Relaxed structures from a DFT study of B on Si's site next to a vacancy of N in Si2N2O (Cmc21)

They can include metastable forms, forms that only their symmetry keeps from distorting, and reference structures, such as a clean host or a free molecule. Many lattices were held, and may come from another functional. Learned potentials proposed many of the starting structures, and made any amorphous part.

A supercell with the defect (1 B, 63 N, 32 O and 63 Si atoms, charge -1, net moment 1 μB), relaxed in HSE06:
159
Lattice="4.4423 8.2515 -9.7118 -4.4423 -8.2515 -9.7118 -13.327 -2.7505 0" pbc="T T T"
N -1.959 -0.681 -18.671
Si -11.754 -3.581 -17.004
Si -10.444 -0.838 -16.987
Si -1.581 -0.826 -17
Si -7.3 -0.834 -16.945
O -13.333 -3.894 -16.763
O -8.879 -1.193 -16.767
N -1.954 0.684 -16.253
N -11.376 -2.078 -16.233
N -6.375 -2.105 -16.25
N -2.503 -2.071 -16.242
N -6.952 0.616 -16.082
Si -10.466 -4.674 -14.561
Si -7.314 -4.673 -14.573
Si -11.745 -1.924 -14.557
Si -6.032 -1.923 -14.578
Si -2.883 -1.912 -14.57
B -7.448 0.519 -14.624
Si -10.341 0.805 -14.561
Si -1.574 0.844 -14.584
O -8.749 1.024 -14.352
O -8.89 -4.354 -14.338
O -4.455 -1.605 -14.323
O 0.004 1.139 -14.334
N -7.019 -0.712 -13.886
N -2.481 2.106 -13.853
N -10.842 -6.175 -13.789
N -11.378 -3.435 -13.787
N -6.38 -3.445 -13.822
N -2.485 -3.414 -13.809
N -10.819 -0.689 -13.8
N -1.965 -0.661 -13.821
Si -6.118 1.996 -12.49
Si -7.323 -0.786 -12.194
Si -2.936 1.937 -12.199
Si -10.476 -6.323 -12.111
Si -7.325 -6.311 -12.138
Si -11.763 -3.582 -12.111
Si -6.017 -3.563 -12.148
Si -2.868 -3.572 -12.138
Si -10.449 -0.846 -12.125
Si -1.602 -0.806 -12.147
O -4.52 1.642 -12.126
Si -1.555 4.668 -12.148
Si 1.605 4.663 -12.149
O -8.898 -6.618 -11.888
O -13.351 -3.855 -11.897
O -4.441 -3.896 -11.902
O -8.882 -1.165 -11.881
O 0.024 4.351 -11.925
N -6.938 0.719 -11.467
N -15.265 -7.556 -11.376
N -6.94 -4.806 -11.384
N -2.496 -2.064 -11.385
N -6.384 -2.043 -11.422
N -10.833 0.664 -11.374
N -2.019 0.695 -11.398
N -6.466 3.413 -11.426
N -2.504 3.428 -11.412
N 1.948 6.179 -11.387
N -11.361 -7.582 -11.341
N -10.882 -4.841 -11.323
N -11.365 -2.087 -11.349
Si -7.29 0.84 -9.795
Si -6.047 3.554 -9.773
Si -16.204 -10.17 -9.697
Si -14.895 -7.425 -9.703
Si -11.739 -7.43 -9.659
Si -6.033 -7.419 -9.707
Si -7.322 -4.668 -9.712
Si -11.752 -1.944 -9.675
Si -6.017 -1.907 -9.748
Si -2.865 -1.923 -9.711
Si -10.443 0.815 -9.709
Si -1.593 0.834 -9.733
Si -2.889 3.574 -9.74
Si -1.579 6.32 -9.696
Si 1.576 6.317 -9.714
Si -10.479 -4.702 -9.641
O -13.321 -7.126 -9.459
O -4.457 -7.102 -9.467
O -8.898 -4.371 -9.465
O -4.439 -1.614 -9.481
O -8.871 1.131 -9.494
O -0.01 1.128 -9.498
O -4.466 3.886 -9.536
O 0.001 6.619 -9.465
N -6.961 -6.181 -8.955
N -6.391 -3.417 -8.977
N -2.474 -3.424 -8.95
N -6.919 -0.661 -8.984
N -1.948 -0.675 -8.96
N -6.402 2.071 -8.972
N -2.506 2.074 -8.967
N -6.937 4.815 -8.964
N -1.963 4.804 -8.965
N 1.969 4.817 -8.954
N -15.288 -8.926 -8.941
N -11.36 -8.936 -8.915
N -11.367 -3.44 -8.883
N -10.841 -0.683 -8.937
N -10.863 -6.191 -8.841
Si -7.336 -6.319 -7.278
Si -5.99 -3.564 -7.31
Si -2.835 -3.585 -7.274
Si -10.444 -0.833 -7.27
Si -7.291 -0.816 -7.31
Si -1.56 -0.821 -7.288
Si -6.028 1.928 -7.305
Si -2.878 1.92 -7.295
Si -1.571 4.651 -7.295
Si 1.579 4.666 -7.286
Si -11.725 -3.607 -7.193
Si -10.516 -6.365 -7.125
O -4.416 -3.891 -7.063
O -8.864 -1.141 -7.061
O -4.453 1.61 -7.062
O 0.007 4.325 -7.071
O -8.902 -6.63 -6.983
O -13.32 -3.874 -7.019
N -6.9 -4.811 -6.557
N -15.235 -7.576 -6.517
N -11.355 -2.068 -6.497
N -6.359 -2.054 -6.542
N -2.463 -2.076 -6.528
N -10.821 0.682 -6.52
N -6.927 0.683 -6.527
N -1.961 0.68 -6.532
N -6.404 3.425 -6.522
N -2.495 3.417 -6.532
N -10.867 -4.86 -6.365
Si -7.276 -4.627 -4.889
Si -5.974 -1.912 -4.865
Si -2.816 -1.937 -4.855
Si -7.297 0.826 -4.854
Si -1.578 0.84 -4.861
Si -11.76 -1.897 -4.838
Si -10.451 0.84 -4.849
Si -10.387 -4.658 -4.668
O -8.813 -4.175 -4.708
O -4.394 -1.622 -4.62
O -8.872 1.137 -4.611
O -0.011 1.196 -4.636
N -11.402 -3.381 -4.064
N -6.33 -3.418 -4.112
N -2.388 -3.434 -4.095
N -10.839 -0.655 -4.083
N -6.895 -0.672 -4.089
N -1.931 -0.669 -4.099
N -2.513 2.069 -4.1
Si -11.774 -3.544 -2.405
Si -10.452 -0.815 -2.417
Si -7.292 -0.827 -2.416
Si -1.59 -0.81 -2.421
O -13.351 -3.836 -2.151
O -8.873 -1.133 -2.199
N -6.384 -2.079 -1.663
N -1.981 0.691 -1.664
N -11.377 -2.041 -1.65
